Relaxed surfaces of CsSn9Ni27Te18 (P-6m2)

Miller indices refer to the conventional cell with roughly a = 12.3 Å, c = 10.3 Å. A slab's termination, or an adsorbate's site, needn't be the most stable one. Unless it was free, the lattice is the bulk crystal's, which may come from another functional.

A (10-11) slab (3 Cs, 81 Ni, 27 Sn and 54 Te atoms), relaxed in r2SCAN+rVV10 with the first 40 atoms held:
165
Lattice="12.3492 0 0 6.1746 14.6488 0 0 0 37.7077" pbc="T T F"
Sn 8.23 12.043 16.529
Sn 12.349 12.046 16.526
Sn 16.468 12.043 16.529
Te 2.137 0.799 16.749
Te 10.212 0.799 16.749
Te 6.175 0.851 16.742
Ni 6.175 13.839 16.721
Ni 10.324 13.823 16.713
Ni 14.375 13.823 16.713
Ni 12.349 9.416 17.138
Ni 4.12 9.375 17.153
Ni 8.229 9.375 17.153
Ni 6.175 11.178 17.339
Ni 10.287 11.177 17.34
Ni 14.412 11.177 17.34
Cs 12.349 3.42 17.744
Te 4.123 6.855 17.93
Te 8.226 6.855 17.93
Te 12.349 6.942 17.896
Sn 6.175 9.444 18.962
Sn 10.286 9.443 18.962
Sn 14.412 9.443 18.962
Ni 12.349 11.262 19.11
Ni 8.229 11.244 19.15
Ni 16.469 11.244 19.15
Te 6.175 12.897 19.185
Te 10.294 12.901 19.176
Te 14.405 12.901 19.176
Ni 6.175 6.777 19.585
Ni 10.28 6.778 19.583
Ni 14.418 6.778 19.583
Ni 4.117 8.576 19.774
Ni 8.232 8.576 19.774
Ni 12.349 8.574 19.776
Te 2.137 4.24 20.425
Te 10.212 4.24 20.425
Te 6.175 4.25 20.374
Sn 4.118 6.844 21.395
Sn 8.231 6.844 21.395
Sn 12.349 6.841 21.398
Te 2.087 3.244 8.637
Te 10.262 3.244 8.637
Te 6.175 3.257 8.668
Cs 6.175 11.447 9.475
Sn 4.127 6.335 9.943
Sn 8.222 6.335 9.943
Sn 12.349 6.352 9.893
Ni 4.134 2.794 10.135
Ni 8.216 2.794 10.135
Ni 12.349 2.826 10.083
Ni 10.297 5.037 10.401
Ni 14.402 5.037 10.401
Ni 6.175 5.024 10.459
Te 12.349 0.308 10.621
Te 4.13 0.275 10.687
Te 8.219 0.275 10.687
Ni 6.175 7.629 10.945
Ni 10.299 7.646 10.852
Ni 14.399 7.646 10.852
Te 12.349 9.082 11.089
Te 4.102 8.999 11.375
Te 8.248 8.999 11.375
Sn 2.065 2.89 11.7
Sn 10.284 2.89 11.7
Sn 6.175 2.89 11.762
Ni 12.349 4.589 12.129
Ni 2.054 0.078 12.287
Ni 6.175 0.072 12.319
Ni 10.295 0.078 12.287
Ni 4.103 4.56 12.28
Ni 8.246 4.56 12.28
Ni 12.349 1.88 12.513
Ni 4.106 1.915 12.592
Ni 8.243 1.915 12.592
Te 10.296 6.048 12.726
Te 14.402 6.048 12.726
Te 6.175 6.009 12.797
Te 8.23 12.126 13.023
Te 12.349 12.114 13.031
Te 16.469 12.126 13.023
Sn 10.287 14.643 14.037
Sn 14.411 14.643 14.037
Sn 12.349 0.037 14.063
Ni 2.067 1.786 14.353
Ni 6.175 1.798 14.358
Ni 10.282 1.786 14.353
Te 12.349 3.453 14.406
Te 4.109 3.4 14.616
Te 8.24 3.4 14.616
Ni 6.175 12.005 14.697
Ni 10.291 12.006 14.685
Ni 14.407 12.006 14.685
Ni 8.224 13.788 14.899
Ni 12.349 13.802 14.911
Ni 16.475 13.788 14.899
Te 6.175 9.478 15.477
Te 10.283 9.488 15.468
Te 14.415 9.488 15.468
Ni 6.175 8.643 21.583
Ni 10.287 8.643 21.584
Ni 14.412 8.643 21.584
Te 8.231 10.3 21.614
Te 12.349 10.319 21.58
Te 16.468 10.3 21.614
Ni 12.349 4.16 22.038
Ni 4.135 4.172 22.052
Ni 8.214 4.172 22.052
Ni 6.175 5.948 22.22
Ni 10.294 5.951 22.218
Ni 14.404 5.951 22.218
Te 4.086 1.7 22.73
Te 8.263 1.7 22.73
Te 12.349 1.695 22.77
Sn 2.086 4.201 23.852
Sn 6.175 4.211 23.88
Sn 10.263 4.201 23.852
Ni 4.17 6.026 23.982
Ni 8.179 6.026 23.982
Ni 12.349 6.045 23.965
Te 10.202 7.648 24.028
Te 14.497 7.648 24.028
Te 6.175 7.711 24.019
Ni 6.175 1.593 24.329
Te 12.349 13.697 24.43
Ni 2.056 1.524 24.524
Ni 10.293 1.524 24.524
Te 8.323 13.625 24.533
Te 16.375 13.625 24.533
Ni 4.124 3.214 24.719
Ni 8.226 3.214 24.719
Ni 12.349 3.303 24.674
Cs 12.349 10.136 25.401
Ni 6.175 13.554 25.73
Ni 10.39 13.467 25.895
Ni 14.308 13.467 25.895
Sn 4.267 1.339 26.292
Sn 8.082 1.339 26.292
Sn 12.349 1.443 26.273
Ni 2.025 3.547 26.369
Ni 10.324 3.547 26.369
Te 4.145 5.097 26.385
Te 8.204 5.097 26.385
Te 12.349 5.184 26.365
Ni 6.175 3.382 26.456
Ni 8.238 13.322 27.148
Ni 16.46 13.322 27.148
Ni 12.349 13.233 27.412
Ni 2.097 1.164 27.542
Ni 10.252 1.164 27.542
Te 6.175 11.912 27.597
Te 10.213 11.895 27.873
Te 14.485 11.895 27.873
Ni 6.175 1.054 27.957
Ni 6.175 14.277 28.204
Ni 10.271 14.314 28.312
Ni 14.428 14.314 28.312
Ni 12.349 1.825 28.949
Ni 4.073 1.938 28.895
Ni 8.276 1.938 28.895
Te 2.013 3.279 28.921
Te 10.336 3.279 28.921
Te 6.175 3.264 29.043
Sn 8.182 14.626 29.794
Sn 16.516 14.626 29.794
Sn 12.349 14.127 29.917

A (11-20) slab (2 Cs, 54 Ni, 18 Sn and 36 Te atoms), relaxed in r2SCAN+rVV10:
110
Lattice="10.0106 0 0 0 21.3894 0 0 0 26.8282" pbc="T T F"
Sn 0 10.846 7.923
Sn 0 18.009 7.882
Sn 0 3.744 7.99
Ni 0 1.246 8.107
Te 2.408 1.112 8.197
Te 7.603 1.112 8.197
Ni 0 8.362 8.201
Ni 0 15.496 8.15
Te 2.44 15.293 8.322
Te 7.57 15.293 8.322
Te 2.446 8.193 8.399
Te 7.565 8.193 8.399
Ni 1.269 13.158 8.54
Ni 8.741 13.158 8.54
Ni 1.302 20.317 8.545
Ni 8.709 20.317 8.545
Ni 1.277 6.056 8.609
Ni 8.733 6.056 8.609
Ni 0 11.77 10.223
Ni 0 18.932 10.187
Te 2.478 18.867 10.216
Te 7.532 18.867 10.216
Sn 0 0.056 10.33
Ni 1.338 2.381 10.312
Ni 8.673 2.381 10.312
Ni 0 4.678 10.285
Te 2.508 4.712 10.315
Te 7.502 4.712 10.315
Te 2.502 11.83 10.254
Te 7.508 11.83 10.254
Ni 1.317 16.57 10.293
Ni 8.694 16.57 10.293
Sn 0 7.173 10.425
Ni 1.336 9.478 10.362
Ni 8.674 9.478 10.362
Sn 0 14.277 10.364
Cs 5.005 21.375 10.363
Ni 1.361 13.085 12.326
Ni 8.65 13.085 12.326
Te 2.514 15.47 12.344
Te 7.496 15.47 12.344
Sn 0 17.831 12.307
Ni 1.361 20.187 12.347
Ni 8.65 20.187 12.347
Ni 0 1.17 12.417
Sn 0 3.548 12.371
Ni 1.364 5.942 12.417
Ni 8.647 5.942 12.417
Te 2.518 8.341 12.42
Te 7.493 8.341 12.42
Sn 0 10.707 12.355
Ni 0 15.459 12.432
Te 2.484 1.265 12.463
Te 7.526 1.265 12.463
Ni 0 8.337 12.489
Ni 0 19.032 14.339
Ni 0 4.764 14.396
Ni 0 11.864 14.411
Te 2.484 11.96 14.366
Te 7.526 11.96 14.366
Ni 1.364 16.637 14.411
Ni 8.647 16.637 14.411
Te 2.518 19.036 14.408
Te 7.493 19.036 14.408
Sn 0 0.012 14.474
Ni 1.361 2.39 14.503
Ni 8.65 2.39 14.503
Te 2.514 4.775 14.484
Te 7.496 4.775 14.484
Sn 0 7.136 14.521
Ni 1.361 9.493 14.481
Ni 8.65 9.493 14.481
Sn 0 14.243 14.457
Sn 0 17.867 16.403
Sn 0 3.582 16.464
Ni 1.317 5.875 16.535
Ni 8.694 5.875 16.535
Cs 5.005 10.68 16.465
Sn 0 10.751 16.498
Ni 1.338 13.075 16.516
Ni 8.673 13.075 16.516
Ni 0 15.372 16.543
Te 2.508 15.407 16.513
Te 7.502 15.407 16.513
Ni 1.336 20.173 16.466
Ni 8.674 20.173 16.466
Ni 0 1.075 16.605
Te 2.502 1.136 16.574
Te 7.508 1.136 16.574
Ni 0 8.237 16.641
Te 2.478 8.172 16.612
Te 7.532 8.172 16.612
Ni 1.277 16.751 18.219
Ni 8.733 16.751 18.219
Ni 1.269 2.463 18.288
Ni 8.741 2.463 18.288
Ni 1.302 9.622 18.284
Ni 8.709 9.622 18.284
Te 2.446 18.888 18.43
Te 7.565 18.888 18.43
Te 2.44 4.598 18.507
Te 7.57 4.598 18.507
Te 2.408 11.807 18.631
Te 7.603 11.807 18.631
Ni 0 19.057 18.627
Ni 0 4.801 18.678
Ni 0 11.941 18.721
Sn 0 14.438 18.838
Sn 0 0.152 18.905
Sn 0 7.315 18.947

A (0001) slab (2 Cs, 54 Ni, 18 Sn and 36 Te atoms), relaxed in r2SCAN+rVV10 with the first 46 atoms held:
110
Lattice="12.3492 0 0 -6.1746 10.6947 0 0 0 33.9182" pbc="T T F"
Sn 0 0 13.195
Sn 4.118 0.004 13.195
Sn 8.231 0.004 13.195
Ni 0 2.374 13.195
Ni 4.117 2.377 13.195
Ni 8.232 2.377 13.195
Sn 2.063 3.565 13.195
Sn 6.175 3.565 13.195
Sn 10.286 3.565 13.195
Ni -2.062 5.939 13.195
Ni 2.062 5.939 13.195
Ni 6.175 5.94 13.195
Sn 0 7.13 13.195
Sn 4.119 7.126 13.195
Sn 8.23 7.126 13.195
Ni -4.119 9.508 13.195
Ni 0 9.511 13.195
Ni 4.119 9.508 13.195
Ni 0 4.791 14.546
Ni -2.026 8.299 14.546
Ni 2.026 8.299 14.546
Ni 2.069 1.195 14.563
Ni 6.175 1.192 14.563
Ni 10.28 1.195 14.563
Ni 4.12 4.751 14.563
Ni 8.229 4.751 14.563
Ni 6.175 8.305 14.563
Te 4.123 2.38 15.718
Te 8.226 2.38 15.718
Te 0 2.467 15.683
Te -2.056 5.943 15.714
Te 2.056 5.943 15.714
Te 6.175 5.934 15.718
Te -4.038 9.461 15.683
Te 0 9.503 15.714
Te 4.038 9.461 15.683
Cs 0 0 18.201
Te 4.123 2.38 20.684
Te 8.226 2.38 20.684
Te 0 2.467 20.718
Te -2.056 5.943 20.688
Te 2.056 5.943 20.688
Te 6.175 5.934 20.684
Te -4.038 9.461 20.718
Te 0 9.503 20.688
Te 4.038 9.461 20.718
Cs 0 0 8.016
Te 0 2.438 10.689
Te 4.124 2.381 10.68
Te 8.225 2.381 10.68
Te -2.057 5.942 10.683
Te 2.057 5.942 10.683
Te 6.175 5.932 10.68
Te -4.063 9.476 10.689
Te 0 9.505 10.683
Te 4.063 9.476 10.689
Ni 2.065 1.192 11.821
Ni 6.175 1.191 11.828
Ni 10.284 1.192 11.821
Ni 0 4.778 11.837
Ni 4.119 4.752 11.828
Ni 8.23 4.752 11.828
Ni -2.037 8.306 11.837
Ni 2.037 8.306 11.837
Ni 6.175 8.311 11.821
Ni 2.066 1.193 21.832
Ni 6.175 1.185 21.832
Ni 10.283 1.193 21.832
Ni 4.114 4.755 21.832
Ni 8.235 4.755 21.832
Ni 6.175 8.309 21.832
Ni 0 4.788 21.858
Ni -2.028 8.301 21.858
Ni 2.028 8.301 21.858
Sn 0 0 23.156
Sn 4.117 0.001 23.222
Sn 8.232 0.001 23.222
Ni 0 2.375 23.223
Ni 4.116 2.377 23.19
Ni 8.233 2.377 23.19
Sn 2.059 3.565 23.222
Sn 6.175 3.565 23.195
Sn 10.29 3.565 23.222
Ni -2.06 5.94 23.198
Ni 2.06 5.94 23.198
Ni 6.175 5.942 23.19
Sn 0 7.13 23.228
Sn 4.117 7.129 23.222
Sn 8.232 7.129 23.222
Ni -4.118 9.507 23.223
Ni 0 9.509 23.198
Ni 4.118 9.507 23.223
Ni 2.057 1.187 24.562
Ni 6.175 1.192 24.559
Ni 10.292 1.187 24.562
Ni 0 4.752 24.573
Ni 4.12 4.751 24.559
Ni 8.229 4.751 24.559
Ni -2.059 8.318 24.573
Ni 2.059 8.318 24.573
Ni 6.175 8.32 24.562
Te 0 2.368 25.722
Te 4.117 2.377 25.705
Te 8.232 2.377 25.705
Te -2.061 5.94 25.713
Te 2.061 5.94 25.713
Te 6.175 5.941 25.705
Te -4.124 9.511 25.722
Te 0 9.51 25.713
Te 4.124 9.511 25.722

A (11-21) slab (3 Cs, 81 Ni, 27 Sn and 54 Te atoms), relaxed in r2SCAN+rVV10 with the first 79 atoms held:
165
Lattice="15.897 0 0 1.5073 15.8254 0 0 0 33.0479" pbc="T T F"
Sn 11.1 0.457 13.023
Ni 7.901 3.976 13.023
Sn 6.304 5.732 13.023
Ni 3.105 9.25 13.023
Sn 1.507 11.007 13.023
Ni 14.21 14.52 13.023
Te 14.222 9.715 13.445
Te 3.077 4.466 13.536
Te 9.425 14.992 13.451
Ni 10.378 2.961 13.732
Ni 5.558 8.283 13.741
Ni 16.669 13.546 13.741
Ni 11.757 13.928 14.038
Ni 5.442 3.334 14.066
Ni 16.543 8.62 14.054
Te 14.283 0.143 14.345
Te 9.53 5.331 14.329
Te 4.689 10.699 14.347
Ni 9.498 0.609 14.779
Sn 7.901 2.366 14.779
Ni 4.707 5.884 14.773
Sn 3.105 7.646 14.773
Ni 15.806 11.159 14.774
Sn 14.21 12.915 14.773
Te 4.716 1.07 15.208
Te 15.818 6.351 15.207
Te 11.041 11.707 15.154
Ni 7.165 4.901 15.502
Ni 2.369 10.187 15.49
Ni 13.458 15.475 15.456
Cs 9.456 8.598 15.651
Ni 2.23 5.266 15.845
Ni 13.354 10.528 15.799
Ni 8.546 15.804 15.812
Te 11.089 2.051 16.095
Te 6.211 7.315 16.148
Te 1.502 12.603 16.094
Ni 6.304 2.519 16.528
Sn 4.707 4.274 16.528
Ni 1.507 7.798 16.523
Sn 15.807 9.555 16.523
Ni 12.608 13.068 16.529
Sn 11.005 14.83 16.529
Te 1.518 2.991 16.956
Te 12.701 8.214 16.972
Te 7.817 13.542 16.954
Ni 8.761 1.545 17.248
Ni 15.077 12.094 17.236
Ni 3.931 6.812 17.264
Ni 3.846 1.886 17.56
Ni 14.98 7.146 17.569
Ni 10.139 12.448 17.56
Te 14.174 14.556 17.766
Te 7.892 3.959 17.856
Te 3.093 9.235 17.851
Sn 6.304 0.914 18.278
Ni 3.11 4.427 18.278
Sn 1.507 6.189 18.278
Ni 14.205 9.708 18.278
Sn 12.608 11.464 18.278
Ni 9.409 14.982 18.278
Te 14.222 4.899 18.706
Te 4.629 15.447 18.701
Te 9.381 10.198 18.791
Ni 5.569 3.452 18.997
Ni 16.681 8.693 18.988
Ni 11.862 14.015 18.997
Ni 0.657 3.835 19.293
Ni 11.746 9.066 19.321
Ni 6.95 14.352 19.309
Te 9.486 0.605 19.603
Te 4.69 5.875 19.601
Te 15.834 11.063 19.585
Ni 4.706 1.066 20.029
Sn 3.11 2.822 20.029
Ni 15.802 6.341 20.034
Sn 14.205 8.098 20.034
Ni 11.011 11.616 20.028
Sn 9.409 13.378 20.028
Te 8.08 3.902 8.295
Te 3.244 9.227 8.308
Te 14.444 14.526 8.309
Ni 10.183 2.914 9.09
Ni 5.331 8.195 9.078
Ni 16.526 13.513 9.111
Sn 12.777 2.162 9.301
Sn 7.933 7.401 9.259
Sn 3.202 12.753 9.313
Ni 9.569 5.507 9.417
Ni 4.768 10.794 9.409
Ni 14.428 0.275 9.456
Cs 3.343 2.324 9.597
Te 9.654 0.611 9.889
Te 4.801 5.895 9.882
Te 15.954 11.214 9.894
Ni 6.928 9.655 10.35
Ni 11.76 4.378 10.459
Ni 2.209 14.96 10.503
Ni 7.098 4.805 10.555
Ni 2.321 10.111 10.575
Ni 13.442 15.374 10.567
Te 11.13 6.705 10.89
Te 6.337 11.986 10.881
Te 15.934 1.462 11.004
Ni 11.214 2.022 11.236
Ni 6.382 7.279 11.22
Sn 9.485 3.824 11.281
Sn 4.697 9.115 11.294
Ni 1.644 12.592 11.254
Sn 15.815 14.392 11.306
Te 6.352 2.511 11.736
Te 1.525 7.84 11.704
Te 12.649 13.112 11.686
Ni 8.773 6.314 11.949
Ni 13.565 1.06 11.989
Ni 3.994 11.606 11.975
Ni 8.685 1.42 12.295
Ni 3.857 6.71 12.309
Ni 14.982 11.987 12.294
Te 7.976 8.772 12.401
Te 12.763 3.479 12.556
Te 3.207 14.021 12.582
Te 15.855 1.463 20.409
Te 11.038 6.706 20.465
Te 6.249 11.987 20.459
Ni 7.152 0.057 20.757
Ni 2.36 5.321 20.764
Ni 13.469 10.583 20.765
Ni 2.25 0.394 21.065
Ni 13.358 5.652 21.073
Ni 8.549 10.947 21.127
Te 6.256 2.492 21.356
Te 1.474 7.751 21.36
Te 12.546 13.038 21.35
Sn 6.186 15.278 21.745
Ni 1.519 2.852 21.786
Sn 15.78 4.737 21.755
Ni 12.622 8.099 21.808
Sn 10.997 9.999 21.752
Ni 7.824 13.39 21.799
Te 12.755 3.299 22.089
Te 7.957 8.607 22.129
Te 3.172 13.855 22.064
Ni 3.906 1.908 22.48
Ni 15.03 2.493 22.531
Ni 15.021 7.182 22.477
Ni 10.213 12.456 22.492
Ni 10.221 7.781 22.558
Ni 5.434 13.048 22.551
Cs 15.439 14.817 22.763
Te 3.049 4.276 23.161
Te 14.161 9.541 23.163
Te 9.347 14.832 23.163
Ni 14.065 4.735 23.595
Ni 9.295 10.041 23.606
Ni 4.468 15.306 23.584
Sn 1.268 1.321 23.729
Sn 12.333 6.544 23.729
Sn 7.551 11.844 23.739
Ni 0.706 3.926 23.943
Ni 11.814 9.202 23.947
Ni 7.002 14.485 23.94
Te 4.665 0.823 24.736
Te 15.767 6.094 24.738
Te 11.006 11.379 24.748

A (21-30) slab (3 Cs, 81 Ni, 27 Sn and 54 Te atoms), relaxed in r2SCAN+rVV10 with the first 73 atoms held:
165
Lattice="10.0106 0 0 0 32.6728 0 0 0 29.415" pbc="T T F"
Sn 0 3.893 12.227
Sn 0 14.785 12.232
Sn 0 25.671 12.23
Te 2.488 12.476 12.594
Te 7.523 12.476 12.594
Ni 0 1.554 12.677
Te 2.488 1.615 12.748
Te 7.523 1.615 12.748
Ni 0 12.446 12.682
Ni 0 23.333 12.68
Te 2.518 23.341 12.679
Te 7.492 23.341 12.679
Ni 1.368 10.105 13.119
Ni 8.643 10.105 13.119
Ni 1.368 21 13.129
Ni 8.643 21 13.129
Ni 1.368 31.891 13.141
Ni 8.643 31.891 13.141
Sn 0 7.779 13.573
Sn 0 18.67 13.578
Sn 0 29.562 13.582
Ni 0 5.447 14.022
Te 2.518 5.444 14.03
Te 7.492 5.444 14.03
Ni 0 16.337 14.027
Te 2.522 16.344 14.025
Te 7.488 16.344 14.025
Ni 0 27.231 14.031
Te 2.518 27.225 14.025
Te 7.492 27.225 14.025
Ni 1.351 24.906 14.44
Ni 8.66 24.906 14.44
Ni 1.351 3.136 14.505
Ni 8.66 3.136 14.505
Ni 1.368 14.015 14.474
Ni 8.643 14.015 14.474
Sn 0 0.774 14.928
Sn 0 11.669 14.925
Cs 5.005 11.669 14.925
Sn 0 22.555 14.924
Te 2.488 9.246 15.391
Te 7.523 9.246 15.391
Ni 0 9.338 15.374
Ni 0 20.225 15.373
Te 2.522 20.221 15.369
Te 7.488 20.221 15.369
Ni 0 31.117 15.375
Te 2.522 31.114 15.381
Te 7.488 31.114 15.381
Ni 1.351 6.964 15.831
Ni 8.66 6.964 15.831
Ni 1.368 17.894 15.82
Ni 8.643 17.894 15.82
Ni 1.368 28.786 15.826
Ni 8.643 28.786 15.826
Sn 0 4.668 16.273
Sn 0 15.562 16.269
Sn 0 26.454 16.274
Te 2.488 24.145 16.636
Te 7.523 24.145 16.636
Ni 0 2.329 16.723
Te 2.518 2.337 16.721
Te 7.492 2.337 16.721
Ni 0 13.223 16.719
Ni 0 24.115 16.725
Te 2.488 13.284 16.79
Te 7.523 13.284 16.79
Ni 1.368 10.887 17.183
Ni 8.643 10.887 17.183
Ni 1.368 21.774 17.161
Ni 8.643 21.774 17.161
Ni 1.368 32.669 17.172
Ni 8.643 32.669 17.172
Ni 0 0.218 8.17
Sn 0 2.727 8.163
Te 2.371 0.65 8.543
Te 7.64 0.65 8.543
Sn 0 28.94 9.216
Sn 0 7.005 9.398
Ni 1.394 31.203 9.428
Ni 8.617 31.203 9.428
Sn 0 17.823 9.471
Ni 0 4.563 9.822
Ni 0 15.376 9.775
Ni 0 26.504 9.852
Te 2.421 15.513 10.092
Te 7.59 15.513 10.092
Te 2.437 26.354 10.091
Te 7.574 26.354 10.091
Te 2.451 4.666 10.17
Te 7.559 4.666 10.17
Sn 0 11.088 10.54
Ni 1.383 2.367 10.553
Ni 8.628 2.367 10.553
Ni 1.287 13.379 10.637
Ni 8.724 13.379 10.637
Sn 0 21.964 10.579
Sn 0 0.13 10.744
Ni 1.308 24.264 10.69
Ni 8.702 24.264 10.69
Cs 5.005 0.007 10.841
Ni 0 8.711 11.203
Ni 0 19.577 11.205
Ni 0 30.326 11.305
Te 2.496 30.163 11.386
Te 7.515 30.163 11.386
Te 2.454 8.483 11.479
Te 7.557 8.483 11.479
Te 2.459 19.365 11.5
Te 7.552 19.365 11.5
Ni 1.313 27.942 11.826
Ni 8.698 27.942 11.826
Ni 1.335 6.225 11.875
Ni 8.675 6.225 11.875
Ni 1.346 17.11 11.901
Ni 8.665 17.11 11.901
Sn 0 8.581 17.626
Sn 0 30.401 17.606
Sn 0 19.587 17.682
Ni 0 17.106 18.093
Te 2.508 17.06 18.1
Te 7.503 17.06 18.1
Ni 0 27.953 18.125
Te 2.5 27.966 18.117
Te 7.511 27.966 18.117
Te 2.485 6.093 18.182
Te 7.526 6.093 18.182
Ni 1.285 3.895 18.266
Ni 8.726 3.895 18.266
Ni 0 6.093 18.355
Ni 1.294 14.773 18.55
Ni 8.716 14.773 18.55
Ni 1.317 25.658 18.537
Ni 8.694 25.658 18.537
Sn 0 12.321 18.902
Sn 0 23.186 18.906
Cs 5.005 23.184 18.956
Sn 0 1.754 19.179
Te 2.443 31.767 19.363
Te 7.568 31.767 19.363
Ni 1.314 7.828 19.531
Ni 8.697 7.828 19.531
Ni 0 31.971 19.549
Te 2.471 10.038 19.555
Te 7.539 10.038 19.555
Ni 1.276 18.628 19.616
Ni 8.735 18.628 19.616
Ni 1.293 29.605 19.553
Ni 8.718 29.605 19.553
Te 2.441 20.815 19.718
Te 7.569 20.815 19.718
Ni 0 9.889 19.85
Ni 0 20.764 19.983
Sn 0 16.518 20.557
Sn 0 27.471 20.574
Te 2.438 13.943 20.726
Te 7.573 13.943 20.726
Ni 1.312 11.789 20.848
Ni 8.699 11.789 20.848
Ni 0 14.044 20.788
Te 2.414 24.918 20.816
Te 7.596 24.918 20.816
Ni 0 24.965 20.762
Ni 1.323 22.717 20.859
Ni 8.687 22.717 20.859

A (21-31) slab (3 Cs, 81 Ni, 27 Sn and 54 Te atoms), relaxed in r2SCAN+rVV10 with the first 73 atoms held:
165
Lattice="15.897 0 0 -8.0858 22.1887 0 0 0 29.5182" pbc="T T F"
Te 1.567 2.883 12.486
Sn 11.1 5.125 12.467
Sn 3.104 12.521 12.471
Sn -4.887 19.918 12.462
Ni 2.469 0.365 12.554
Ni 10.366 7.762 12.563
Te 9.486 10.258 12.576
Ni 2.369 15.155 12.574
Te 1.414 17.653 12.629
Ni 13.428 0.786 12.785
Ni 5.453 8.203 12.761
Ni -2.566 15.59 12.82
Ni 12.699 3.417 12.883
Ni 4.702 10.814 12.887
Ni -3.289 18.212 12.879
Te 7.918 3.969 13.183
Te -0.081 11.364 13.195
Te 7.904 18.722 13.217
Sn 0 0 13.716
Sn 7.906 7.393 13.715
Sn -0.089 14.789 13.719
Ni -0.746 2.649 13.81
Te -1.614 5.139 13.826
Ni 7.154 10.042 13.772
Te 6.293 12.526 13.824
Ni -0.865 17.429 13.832
Te -1.703 19.922 13.829
Ni 10.239 3.05 14.034
Ni 2.242 10.446 14.04
Ni -5.713 17.825 14.05
Ni 9.502 5.688 14.132
Ni 1.507 13.084 14.134
Ni -6.489 20.482 14.132
Te 4.737 6.309 14.371
Te -3.278 13.643 14.439
Te 4.585 21.08 14.514
Sn 12.698 2.274 14.962
Sn 4.701 9.67 14.967
Sn -3.289 17.064 14.966
Ni 11.962 4.912 15.058
Te 11.095 7.403 15.072
Ni 3.965 12.308 15.064
Te 3.096 14.797 15.084
Ni -4.012 19.664 15.061
Te -4.859 22.108 15.08
Ni 7.05 5.317 15.277
Ni -0.95 12.713 15.287
Ni 6.95 20.106 15.297
Ni 14.3 0.562 15.38
Ni 6.304 7.958 15.385
Ni -1.687 15.352 15.383
Cs 3.152 3.407 15.59
Te 9.515 1.119 15.691
Te 1.513 8.519 15.686
Te 9.425 15.912 15.686
Sn 9.503 4.543 16.211
Te 7.871 9.696 16.234
Sn 1.507 11.939 16.215
Sn -6.489 19.334 16.219
Ni 8.773 7.179 16.302
Ni 0.772 14.575 16.311
Te -0.107 17.072 16.324
Ni -7.224 21.968 16.322
Te -0.093 2.278 16.377
Ni 3.835 7.6 16.533
Ni -4.14 15.017 16.509
Ni 11.823 0.215 16.569
Ni 11.1 2.836 16.627
Ni 3.105 10.231 16.631
Ni -4.891 17.628 16.635
Te -1.675 10.783 16.931
Te 6.223 18.177 16.943
Te 6.397 3.347 16.965
Te 12.843 2.293 8.319
Sn 12.826 5.658 8.63
Ni -1.328 3.942 8.892
Ni 15.003 1.485 9.254
Te 9.562 4.553 9.639
Te 1.6 11.914 9.59
Te -6.333 19.367 9.55
Sn 1.648 0.802 9.683
Sn 9.512 8.102 9.817
Sn 1.571 15.281 9.896
Ni 0.653 3.215 10.232
Te -0.027 5.594 10.157
Ni 3.316 13.548 10.19
Ni 11.161 6.323 10.292
Ni -4.833 21.172 10.278
Ni 11.807 3.59 10.409
Ni -4.252 18.527 10.529
Ni 3.706 11.047 10.556
Te 6.406 21.648 10.565
Te 6.431 6.811 10.816
Sn 6.242 10.439 10.922
Te -1.606 14.173 10.896
Sn -1.732 17.865 10.94
Sn 14.24 2.907 11.161
Te 4.812 0.48 11.448
Ni 13.531 5.455 11.406
Te 4.724 15.176 11.355
Cs 4.554 18.781 11.359
Te 12.67 7.877 11.471
Ni 5.39 12.826 11.531
Ni -0.134 16.061 11.523
Ni -2.632 20.304 11.548
Ni 0.063 1.135 11.619
Ni 8.676 5.92 11.639
Ni 7.86 8.696 11.563
Ni -7.264 20.715 11.577
Ni 0.649 13.272 11.664
Te 3.169 9.052 11.929
Te -4.795 16.484 11.873
Te 11.102 1.665 11.978
Ni 5.589 9.647 17.282
Sn 6.178 21.639 17.45
Sn -1.804 14.301 17.515
Ni -2.396 16.895 17.512
Ni 13.487 2.012 17.565
Ni 8.722 2.62 17.566
Te 12.668 4.495 17.65
Sn 6.263 7.062 17.632
Te 4.673 12.032 17.561
Te -3.345 19.341 17.608
Ni 0.692 9.931 17.745
Ni 8.561 17.254 17.786
Ni -0.117 12.495 17.893
Ni 7.82 19.813 17.934
Ni 7.874 5.035 18.067
Te 3.144 20.397 18.145
Te 3.12 5.7 18.313
Te 11.073 12.928 18.322
Ni 10.325 4.35 18.546
Ni 5.485 4.959 18.631
Sn -4.764 16.387 18.64
Sn 3.529 9.078 18.715
Ni 2.351 11.686 18.742
Ni 5.412 19.682 18.748
Ni -2.443 12.24 18.805
Te 1.492 14.164 18.847
Ni -5.691 19.021 18.808
Sn 10.857 1.742 18.892
Te 9.514 6.685 18.917
Te -6.528 21.521 18.883
Ni 4.481 22.145 19.225
Te 0.052 8.028 19.309
Te 7.871 15.281 19.33
Ni -3.288 14.42 19.6
Ni 7.033 21.405 19.749
Ni 7.191 6.599 19.84
Ni 4.732 6.978 19.759
Ni -0.834 13.993 19.789
Ni 2.297 7.343 19.919
Ni 10.137 14.578 19.895
Te 14.285 1.51 20.02
Cs 7.612 11.122 20.079
Sn -0.289 11.409 20.159
Te -1.763 16.294 20.219
Sn 7.52 18.774 20.182
Ni 1.546 9.709 20.278
Ni 9.299 17.007 20.332
Ni -4.128 16.34 20.949
Ni 3.906 8.964 21.094
Te 3.139 11.302 21.213
Te -4.982 18.596 21.254
Te 6.03 7.843 21.63
